Relaxed surfaces of MoZrSc2N4 (P-1)

Miller indices refer to the conventional cell with roughly a = 5.6 Å, b = 6.3 Å, c = 5.4 Å, alpha = 90.9°, beta = 109.1°, gamma = 89.2°. A slab's termination, or an adsorbate's site, needn't be the most stable one. Unless it was free, the lattice is the bulk crystal's, which may come from another functional.

A (1-21) slab (10 Mo, 40 N, 20 Sc and 10 Zr atoms), relaxed in r2SCAN:
80
Lattice="8.9279 0 0 -0.2761 8.9354 0 0 0 24.0862" pbc="T T F"
N 3.173 5.61 7.429
N 7.739 1.192 7.471
N 0.985 3.337 7.465
N 3.308 1.123 7.6
Sc 5.549 1.114 7.599
N 5.458 3.406 7.57
Sc 7.745 3.354 7.612
Sc 0.939 5.592 7.608
Zr 5.442 5.629 7.634
N 7.644 5.613 7.605
Sc 3.08 7.842 7.643
N 5.386 7.837 7.596
N 0.84 7.91 7.613
Zr 3.187 3.344 7.678
Mo 0.922 1.103 7.825
Mo 7.699 8.062 7.809
Zr 7.852 1.097 9.736
Mo 1.152 3.393 9.719
Mo 3.097 5.43 9.732
N 0.94 5.601 9.749
N 5.421 5.576 9.746
Sc 3.346 1.113 9.833
N 5.578 1.107 9.757
N 3.337 3.269 9.813
Sc 5.506 3.319 9.825
N 7.748 3.345 9.791
Sc 7.701 5.576 9.785
N 3.125 7.779 9.8
N 1.153 1.124 9.864
Sc 0.964 7.802 9.855
Zr 5.299 7.841 9.906
N 7.613 7.79 9.869
Mo 5.493 0.956 12.023
Sc 1.147 1.119 12.032
N 7.806 1.103 12.041
N 3.329 1.176 11.988
Sc 3.327 3.346 12.002
N 1.068 3.372 12.043
N 7.709 5.52 12.043
Zr 1.078 5.564 11.991
N 3.25 5.583 12.033
N 0.971 7.789 12.045
N 5.527 3.309 12.054
Zr 7.699 3.328 12.095
Sc 5.449 5.546 12.085
N 5.448 7.716 12.098
Sc 7.63 7.773 12.054
Mo 3.284 7.936 12.063
N 1.163 1.102 14.217
Zr 3.478 1.051 14.181
Sc 7.813 1.09 14.231
N 7.624 7.768 14.222
N 5.652 1.113 14.286
Sc 1.076 3.316 14.301
N 3.356 3.316 14.34
N 7.837 3.291 14.337
N 1.029 5.547 14.295
Sc 3.271 5.573 14.261
N 5.439 5.623 14.274
Zr 0.925 7.795 14.35
N 3.199 7.785 14.329
Sc 5.431 7.779 14.253
Mo 5.68 3.462 14.354
Mo 7.625 5.499 14.368
Mo 1.078 0.83 16.278
Mo 7.855 7.789 16.262
Sc 5.696 1.05 16.443
Zr 5.59 5.548 16.408
N 7.937 0.982 16.473
N 3.391 1.055 16.49
N 1.133 3.279 16.481
Zr 3.335 3.263 16.453
Sc 7.838 3.3 16.478
Sc 1.032 5.538 16.475
N 3.319 5.486 16.516
Sc 3.228 7.778 16.487
N 5.469 7.769 16.486
N 7.792 5.555 16.621
N 1.038 7.7 16.615
N 5.603 3.282 16.657

A (10-1) slab (6 Mo, 24 N, 12 Sc and 6 Zr atoms), relaxed in r2SCAN:
48
Lattice="6.2751 0 0 0.013 6.3634 0 0 0 26.5125" pbc="T T F"
N 2.341 0.709 7.634
N 5.506 0.716 7.681
N 2.319 3.834 7.708
N 5.46 3.872 7.707
Sc 0.785 5.432 7.692
Zr 3.906 2.347 7.764
Sc 3.941 5.548 7.755
Mo 0.743 2.181 7.982
N 3.933 2.354 9.85
N 0.78 5.469 9.785
Zr 2.219 0.772 9.926
Mo 5.651 0.77 9.916
Sc 2.319 3.978 9.932
Sc 5.518 3.969 9.926
N 3.942 5.57 9.905
N 0.775 2.455 10.038
Mo 0.744 5.704 11.976
N 5.468 0.868 12.131
Zr 3.958 5.601 12.121
N 2.361 0.874 12.17
Sc 3.923 2.414 12.164
Sc 0.74 2.453 12.151
N 2.337 4.045 12.159
N 5.479 4.037 12.195
Sc 2.277 0.881 14.348
N 3.839 2.422 14.343
N 0.734 5.622 14.317
Sc 5.46 0.842 14.362
N 0.733 2.427 14.382
Zr 2.255 4.058 14.392
N 3.876 5.613 14.354
Mo 5.469 3.955 14.537
N 5.425 0.841 16.474
Mo 0.549 2.525 16.596
Zr 3.982 2.524 16.586
N 2.271 4.089 16.607
Sc 0.696 5.69 16.586
Sc 3.894 5.681 16.58
N 2.267 0.942 16.663
N 5.434 4.189 16.727
Mo 5.457 1.114 18.531
Zr 2.294 0.948 18.748
N 0.695 2.579 18.832
Sc 2.272 4.111 18.758
Sc 5.428 4.227 18.82
N 0.753 5.787 18.806
N 3.895 5.825 18.805
N 3.859 2.586 18.879

A (121) slab (10 Mo, 40 N, 20 Sc and 10 Zr atoms), relaxed in r2SCAN:
80
Lattice="8.9397 0 0 -0.0473 8.946 0 0 0 24.236" pbc="T T F"
N 8 4.476 7.489
N 1.192 6.704 7.537
N 5.751 2.208 7.604
N 1.262 2.191 7.689
Sc 3.472 2.249 7.714
Zr 8.022 2.293 7.748
N 3.418 4.488 7.675
Sc 5.744 4.457 7.696
Sc 7.97 6.633 7.693
N 5.707 6.682 7.694
Sc 1.256 8.874 7.674
N 3.459 8.867 7.681
Zr 5.692 8.876 7.721
N 7.894 8.93 7.659
Mo 1.252 4.603 7.894
Mo 3.277 6.557 7.896
Mo 8.016 4.305 9.747
N 3.546 2.2 9.821
N 5.766 4.45 9.831
Zr 1.297 6.59 9.826
N 5.707 8.873 9.828
N 8.012 2.111 9.879
Sc 1.293 2.166 9.917
N 1.306 4.354 9.943
Sc 3.543 4.372 9.933
Sc 5.772 6.596 9.889
N 7.991 6.636 9.863
N 1.272 8.865 9.884
Sc 7.978 8.88 9.891
Mo 5.778 2.272 9.97
N 3.539 6.641 9.953
Zr 3.47 8.932 9.971
Mo 3.738 2.166 11.961
N 1.381 2.103 12.086
Sc 8.056 2.1 12.1
Zr 5.803 4.292 12.067
Sc 1.33 4.352 12.116
N 3.588 4.398 12.101
N 8.022 4.355 12.104
N 1.306 6.568 12.135
Sc 3.564 6.615 12.12
N 5.811 6.612 12.132
N 3.512 8.864 12.15
Sc 5.776 8.867 12.136
N 7.933 8.883 12.063
N 5.9 2.084 12.173
Zr 8.03 6.675 12.169
Mo 1.155 8.801 12.275
Zr 1.424 2.035 14.265
Sc 5.855 2.087 14.345
N 1.354 4.326 14.283
Sc 8.061 4.37 14.347
Sc 1.35 6.595 14.303
N 3.587 6.613 14.293
Mo 8.055 8.695 14.266
Sc 3.6 8.8 14.319
N 3.621 2.102 14.352
N 8.126 2.094 14.408
N 5.842 4.331 14.373
Zr 3.597 4.377 14.41
N 8.067 6.517 14.405
N 1.347 8.767 14.415
N 5.821 8.855 14.357
Mo 5.817 6.662 14.489
Mo 1.616 4.41 16.34
Mo 3.642 6.363 16.342
Zr 8.141 2.09 16.515
Sc 5.863 4.334 16.543
N 8.125 4.285 16.542
Sc 8.089 6.509 16.54
Sc 1.422 8.718 16.522
Zr 5.811 8.674 16.488
N 3.631 8.776 16.547
N 5.938 2.037 16.577
N 1.434 2.1 16.555
Sc 3.637 2.092 16.562
N 1.476 6.479 16.561
N 8.082 8.758 16.632
N 3.702 4.263 16.699
N 5.833 6.491 16.747

A (10-1) slab (4 Mo, 16 N, 8 Sc and 4 Zr atoms), relaxed in RPBE:
32
Lattice="6.3305 0 0 0.022 6.4131 0 0 0 21.8683" pbc="T T F"
N 0.725 5.59 7.548
N 3.927 5.565 7.525
Zr 2.327 0.815 7.639
N 3.955 2.309 7.571
N 0.775 2.366 7.582
Sc 5.522 3.923 7.583
Sc 2.332 4.04 7.645
Mo 5.488 0.649 7.849
N 2.331 0.804 9.737
Sc 0.752 2.439 9.823
Sc 3.96 2.459 9.836
N 5.51 3.975 9.765
N 2.342 4.053 9.788
Mo 0.614 5.632 9.805
Zr 4.052 5.641 9.8
N 5.51 0.903 9.896
Sc 2.322 0.841 12.032
Sc 5.529 0.861 12.045
N 0.772 2.397 11.972
N 3.951 2.496 12.132
Zr 2.252 4.072 12.068
Mo 5.69 4.081 12.063
N 0.794 5.738 12.103
N 3.962 5.659 12.08
Mo 0.794 2.651 14.02
Zr 3.955 2.484 14.229
Sc 3.972 5.673 14.223
N 5.507 0.934 14.286
N 2.326 0.991 14.297
N 2.377 4.148 14.344
N 5.579 4.123 14.321
Sc 0.781 5.79 14.285

A (10-1) slab with CO added as an adsorbate (1 C, 4 Mo, 16 N, 1 O, 8 Sc and 4 Zr atoms), relaxed in RPBE with the first 16 atoms held:
34
Lattice="6.3305 0 0 0.022 6.4131 0 0 0 21.8683" pbc="T T F"
N 3.955 2.309 6.321
N 0.775 2.366 6.332
Sc 5.522 3.923 6.333
N 0.725 5.59 6.298
N 3.927 5.565 6.275
Zr 2.327 0.815 6.389
Sc 2.332 4.04 6.395
Mo 5.488 0.649 6.599
N 2.331 0.804 8.487
N 5.51 3.975 8.515
N 2.342 4.053 8.538
N 5.51 0.903 8.646
Sc 0.752 2.439 8.573
Sc 3.96 2.459 8.586
Mo 0.614 5.632 8.555
Zr 4.052 5.641 8.55
N 0.787 2.42 10.722
Sc 2.3 0.869 10.814
Sc 5.532 0.875 10.81
Zr 2.252 4.08 10.82
Mo 5.707 4.067 10.838
N 3.962 5.659 10.81
N 3.94 2.49 10.899
N 0.791 5.735 10.86
Mo 0.749 2.601 12.947
N 2.36 0.928 13.035
N 5.477 0.898 13.012
Zr 3.944 2.483 13.003
N 5.522 4.148 13.004
N 2.414 4.177 13.009
Sc 3.965 5.702 12.962
Sc 0.786 5.779 13.052
C 0.778 2.666 14.951
O 0.803 2.731 16.12

A (10-1) slab with CO added as an adsorbate (1 C, 4 Mo, 16 N, 1 O, 8 Sc and 4 Zr atoms), relaxed in RPBE with the first 16 atoms held:
34
Lattice="6.3305 0 0 0.022 6.4131 0 0 0 21.8683" pbc="T T F"
N 3.955 2.309 6.321
N 0.775 2.366 6.332
Sc 5.522 3.923 6.333
N 0.725 5.59 6.298
N 3.927 5.565 6.275
Zr 2.327 0.815 6.389
Sc 2.332 4.04 6.395
Mo 5.488 0.649 6.599
N 2.331 0.804 8.487
N 5.51 3.975 8.515
N 2.342 4.053 8.538
N 5.51 0.903 8.646
Sc 0.752 2.439 8.573
Sc 3.96 2.459 8.586
Mo 0.614 5.632 8.555
Zr 4.052 5.641 8.55
Mo 5.641 4.108 10.743
Sc 2.336 0.843 10.793
Sc 5.533 0.88 10.811
N 0.767 2.428 10.763
Zr 2.299 4.057 10.84
N 0.8 5.719 10.831
N 3.946 5.689 10.815
N 3.953 2.494 10.899
Mo 0.722 2.626 12.862
N 5.503 0.887 13
N 2.404 4.203 13.008
Sc 4.028 5.643 12.963
Sc 0.761 5.671 13.032
N 2.342 0.897 13.059
Zr 4.113 2.52 13.124
N 5.578 4.126 13.107
C 2.037 1.712 14.183
O 2.988 1.967 15.027
